Relaxed structures: Pbcn Mo2C(010) on Fd-3m YRh2(111)

2 cells of Mo2C(010) on 2 of YRh2(111), with [001] along [10-1]; the film is strained by +1.6% and −2.9% in the plane and +1.0% along its normal. The learned potential PET-MAD placed the film on the substrate, for up to three pairs of terminations. DFT then relaxed up to 6 Å on each side of the interface, with the rest of the substrate held and the rest of the film rigid, and the same atoms of each slab alone.

The interface (16 C, 32 Mo, 24 Rh and 12 Y atoms), relaxed in r2SCAN+rVV10:
84
Lattice="5.2905 0 0 0 9.1634 0 0 0 38.4" pbc="T T F"
Y 0.018 3.054 7.012
Y 2.663 7.636 7.012
Rh 1.309 0.745 8.399
Rh 3.999 0.751 8.407
Rh 2.653 3.078 8.401
Rh 1.353 5.332 8.407
Rh 3.954 5.326 8.399
Rh 0.008 7.659 8.401
Y 0.001 3.056 10.138
Y 2.647 7.638 10.138
Rh 2.645 1.528 10.48
Rh 0 6.109 10.48
Y 5.29 0 11.088
Y 2.645 4.582 11.088
Rh 2.645 0 12.708
Rh 1.323 2.291 12.708
Rh 3.968 2.291 12.708
Rh 0 4.582 12.708
Rh 1.323 6.873 12.708
Rh 3.968 6.873 12.708
Y 0.01 9.117 14.185
Y 2.66 4.554 14.395
Rh 0.037 3.164 14.778
Rh 2.637 7.568 14.943
Y 0.036 6.125 15.491
Y 2.657 1.446 15.677
Rh 0.032 1.325 16.498
Rh 3.947 3.793 16.914
Rh 4.041 8.289 17.017
Rh 1.268 3.757 17.061
Rh 1.341 8.334 17.192
Rh 2.628 6.025 17.497
Y 5.246 5.979 18.733
Y 4.966 1.766 18.925
Rh 2.783 3.829 19.281
Rh 2.916 8.223 19.325
C 3.997 0.307 20.583
C 4.099 4.836 20.561
Mo 2.457 6.138 20.738
Mo 2.348 1.575 20.842
Mo 0.431 8.326 20.805
Mo 0.524 3.744 20.945
Mo 4.964 6.18 22.092
C 1.385 0.362 22.173
Mo 4.918 1.528 22.18
Mo 3.181 3.763 22.158
C 1.444 5.012 22.193
Mo 3.13 8.346 22.171
C 4.065 2.659 23.726
C 4.074 7.231 23.707
Mo 0.516 8.419 23.749
Mo 2.32 1.466 23.759
Mo 0.519 3.86 23.767
Mo 2.332 6.057 23.765
Mo 4.968 1.486 25.224
C 1.422 2.665 25.219
Mo 3.174 3.832 25.217
Mo 4.966 6.069 25.222
C 1.424 7.242 25.225
Mo 3.177 8.416 25.22
C 4.074 0.371 26.776
Mo 2.333 1.542 26.786
Mo 0.525 3.785 26.781
C 4.074 4.953 26.776
Mo 2.333 6.124 26.786
Mo 0.525 8.366 26.781
C 1.428 0.369 28.258
Mo 4.954 1.545 28.263
Mo 3.195 3.779 28.261
C 1.428 4.95 28.258
Mo 4.954 6.127 28.263
Mo 3.195 8.361 28.261
Mo 2.345 1.435 29.845
Mo 0.522 3.889 29.848
Mo 2.345 6.017 29.845
Mo 0.522 8.47 29.848
C 4.079 2.662 29.873
C 4.079 7.244 29.873
Mo 5.153 1.447 31.086
Mo 3.007 3.878 31.087
Mo 5.153 6.029 31.086
Mo 3.007 8.46 31.087
C 1.434 2.663 31.415
C 1.434 7.245 31.415

The strained slab of Pbcn Mo2C(010) alone (16 C and 32 Mo atoms), relaxed in r2SCAN+rVV10:
48
Lattice="5.2905 0 0 0 9.1634 0 0 0 24" pbc="T T F"
C 4.085 0.354 6.622
C 4.085 4.935 6.622
Mo 2.503 1.583 6.919
Mo 0.376 3.704 6.92
Mo 2.503 6.165 6.919
Mo 0.376 8.286 6.92
C 1.44 0.353 8.118
Mo 4.994 1.581 8.139
Mo 3.176 3.706 8.137
C 1.44 4.935 8.119
Mo 4.994 6.163 8.139
Mo 3.176 8.288 8.137
C 4.084 2.644 9.716
C 4.085 7.226 9.716
Mo 2.308 1.433 9.76
Mo 0.571 3.856 9.76
Mo 2.308 6.014 9.76
Mo 0.571 8.438 9.76
Mo 4.976 1.476 11.223
C 1.44 2.644 11.219
Mo 3.194 3.813 11.223
Mo 4.976 6.058 11.223
C 1.44 7.225 11.219
Mo 3.194 8.395 11.223
C 4.085 0.353 12.773
Mo 2.344 1.524 12.784
Mo 0.536 3.767 12.778
C 4.085 4.935 12.773
Mo 2.344 6.106 12.784
Mo 0.536 8.349 12.778
C 1.439 0.351 14.255
Mo 4.965 1.528 14.261
Mo 3.205 3.762 14.258
C 1.439 4.933 14.255
Mo 4.965 6.109 14.261
Mo 3.205 8.343 14.258
Mo 2.355 1.417 15.843
Mo 0.533 3.871 15.846
Mo 2.355 5.999 15.843
Mo 0.533 8.453 15.846
C 4.09 2.644 15.87
C 4.09 7.226 15.87
Mo 5.164 1.429 17.084
Mo 3.018 3.86 17.084
Mo 5.164 6.011 17.084
Mo 3.018 8.442 17.084
C 1.445 2.646 17.413
C 1.445 7.227 17.413

The interface (16 C, 32 Mo, 24 Rh and 12 Y atoms), relaxed in r2SCAN+rVV10:
84
Lattice="5.2905 0 0 0 9.1634 0 0 0 38.4" pbc="T T F"
Y 0.018 3.054 7.052
Y 2.663 7.636 7.052
Rh 1.309 0.745 8.439
Rh 3.999 0.751 8.448
Rh 2.653 3.078 8.442
Rh 1.353 5.332 8.448
Rh 3.954 5.326 8.439
Rh 0.008 7.659 8.442
Y 0.001 3.056 10.178
Y 2.647 7.638 10.178
Rh 2.645 1.528 10.52
Rh 0 6.109 10.52
Y 5.29 0 11.129
Y 2.645 4.582 11.129
Rh 2.645 0 12.748
Rh 1.323 2.291 12.748
Rh 3.968 2.291 12.748
Rh 0 4.582 12.748
Rh 1.323 6.873 12.748
Rh 3.968 6.873 12.748
Y 5.253 9.151 14.308
Y 2.614 4.557 14.411
Rh 0.02 3.142 14.887
Rh 2.629 7.553 14.866
Y 5.212 6.019 15.506
Y 2.648 1.567 15.694
Rh 0.108 1.494 16.785
Rh 1.069 8.253 16.779
Rh 3.705 8.507 17.02
Rh 3.925 3.862 17.068
Rh 2.507 6.097 17.155
Rh 1.229 3.761 17.637
Y 5.015 6.675 18.739
Rh 1.706 0.545 18.79
Y 4.284 1.6 19.079
Rh 2.904 4.69 19.375
C 4.046 8.091 20.529
C 3.831 3.4 20.637
Mo 2.309 6.978 20.65
Mo 1.972 2.418 20.676
Mo 0.356 4.427 20.674
Mo 0.583 8.975 20.827
C 1.29 5.733 22.073
C 1.346 1.161 22.198
Mo 3.017 4.567 22.199
Mo 4.849 6.866 22.184
Mo 3.117 9.15 22.192
Mo 4.865 2.356 22.25
Mo 0.404 4.557 23.648
Mo 2.207 6.926 23.622
C 3.958 1.16 23.704
Mo 2.211 2.33 23.692
C 3.939 5.727 23.688
Mo 0.42 9.158 23.696
Mo 3.062 0.02 25.219
Mo 4.865 2.285 25.238
C 1.312 3.463 25.239
Mo 3.048 4.629 25.244
Mo 4.853 6.867 25.213
C 1.32 8.009 25.224
Mo 0.411 0.034 26.719
Mo 2.219 2.278 26.721
C 3.96 3.447 26.729
Mo 0.411 4.616 26.719
Mo 2.219 6.86 26.721
C 3.96 8.028 26.729
C 1.314 1.156 28.256
Mo 4.868 2.317 28.272
Mo 3.05 4.576 28.271
C 1.314 5.738 28.256
Mo 4.868 6.899 28.272
Mo 3.05 9.158 28.271
C 3.958 1.154 29.802
Mo 2.221 2.327 29.759
Mo 0.406 4.565 29.758
C 3.958 5.736 29.802
Mo 2.221 6.908 29.759
Mo 0.406 9.147 29.758
Mo 4.873 2.486 31.136
Mo 3.044 4.405 31.138
Mo 4.873 7.068 31.136
Mo 3.044 8.986 31.138
C 1.314 3.446 31.387
C 1.314 8.027 31.387

The strained slab of Pbcn Mo2C(010) alone (16 C and 32 Mo atoms), relaxed in r2SCAN+rVV10:
48
Lattice="5.2905 0 0 0 9.1634 0 0 0 24" pbc="T T F"
C 3.99 3.45 6.599
C 3.99 8.031 6.599
Mo 2.221 2.548 6.77
Mo 0.47 4.349 6.77
Mo 2.221 7.13 6.77
Mo 0.47 8.931 6.77
C 1.346 1.158 8.1
C 1.346 5.74 8.1
Mo 4.929 2.366 8.268
Mo 3.052 4.532 8.269
Mo 4.929 6.948 8.268
Mo 3.052 9.114 8.269
C 3.991 1.158 9.712
Mo 2.26 2.341 9.674
Mo 0.431 4.558 9.674
C 3.991 5.74 9.712
Mo 2.26 6.922 9.674
Mo 0.431 9.139 9.674
C 1.346 3.449 11.245
C 1.346 8.03 11.245
Mo 3.088 0.037 11.255
Mo 4.893 2.28 11.255
Mo 3.088 4.618 11.255
Mo 4.893 6.862 11.255
Mo 0.441 0.037 12.74
Mo 2.25 2.281 12.742
Mo 0.441 4.618 12.74
Mo 2.25 6.862 12.742
C 3.991 3.449 12.751
C 3.991 8.031 12.751
C 1.344 1.158 14.277
Mo 4.899 2.32 14.294
Mo 3.08 4.579 14.292
C 1.344 5.74 14.277
Mo 4.899 6.902 14.294
Mo 3.08 9.16 14.292
C 3.988 1.156 15.823
Mo 2.252 2.329 15.781
Mo 0.437 4.567 15.779
C 3.988 5.738 15.823
Mo 2.252 6.911 15.781
Mo 0.437 9.149 15.779
Mo 4.904 2.489 17.157
Mo 3.074 4.407 17.159
Mo 4.904 7.07 17.157
Mo 3.074 8.989 17.159
C 1.345 3.448 17.409
C 1.345 8.03 17.409

The interface (16 C, 32 Mo, 24 Rh and 12 Y atoms), relaxed in r2SCAN+rVV10:
84
Lattice="5.2905 0 0 0 9.1634 0 0 0 38.4" pbc="T T F"
Rh 1.311 0.756 7.434
Rh 3.977 0.752 7.43
Rh 2.642 3.064 7.433
Rh 1.331 5.334 7.43
Rh 3.956 5.338 7.434
Rh 5.287 7.646 7.433
Y 5.287 3.051 8.601
Y 2.642 7.633 8.601
Rh 2.647 1.525 9.508
Rh 0.002 6.107 9.508
Y 2.644 4.578 9.953
Y 5.289 9.16 9.953
Rh 1.306 2.297 11.6
Rh 3.988 2.3 11.596
Rh 0 4.558 11.597
Rh 1.343 6.881 11.596
Rh 3.951 6.878 11.6
Rh 2.646 9.14 11.597
Y 0 0 13.234
Y 2.645 4.582 13.234
Rh 5.242 2.978 13.782
Rh 2.634 7.656 13.801
Y 2.625 1.528 14.203
Y 0.019 6.118 14.277
Rh 3.912 3.829 15.848
Rh 1.261 3.9 15.826
Rh 4.094 8.435 15.82
Rh 5.257 1.553 15.991
Rh 2.783 6.143 15.992
Rh 1.406 8.448 15.989
Y 2.476 1.55 17.357
Y 0.453 6.242 17.525
Rh 2.478 4.426 18.097
Y 3.363 7.699 18.419
Y 4.902 3.277 18.487
Rh 0.517 0.258 18.932
C 4.84 6.242 20.068
C 5.12 1.646 20.252
Mo 3.068 5.262 20.338
Mo 3.272 0.715 20.427
Mo 1.678 2.64 20.355
Mo 1.238 7.355 20.416
Mo 4.098 2.811 21.836
C 2.311 4.003 21.799
Mo 0.51 5.103 21.773
Mo 4.031 7.357 21.84
C 2.342 8.548 21.797
Mo 0.597 0.543 21.867
Mo 3.217 0.542 23.333
Mo 1.433 2.792 23.3
C 4.977 3.965 23.335
Mo 3.23 5.124 23.315
Mo 1.405 7.362 23.316
C 4.963 8.524 23.333
Mo 0.583 0.497 24.874
C 2.314 1.673 24.877
Mo 4.064 2.831 24.869
Mo 0.567 5.092 24.86
C 2.317 6.244 24.87
Mo 4.05 7.417 24.87
Mo 3.222 0.501 26.362
C 4.963 1.669 26.37
Mo 1.413 2.838 26.36
Mo 3.222 5.082 26.362
C 4.963 6.251 26.37
Mo 1.413 7.42 26.36
Mo 0.58 0.54 27.913
Mo 4.052 2.799 27.912
C 2.316 3.96 27.896
Mo 0.58 5.122 27.913
Mo 4.052 7.38 27.912
C 2.316 8.542 27.896
Mo 3.224 0.549 29.4
Mo 1.409 2.787 29.398
C 4.96 3.958 29.443
Mo 3.224 5.131 29.4
Mo 1.409 7.369 29.398
C 4.96 8.54 29.443
Mo 0.585 0.709 30.777
Mo 4.046 2.627 30.779
Mo 0.585 5.29 30.777
Mo 4.046 7.209 30.779
C 2.317 1.668 31.028
C 2.317 6.25 31.028
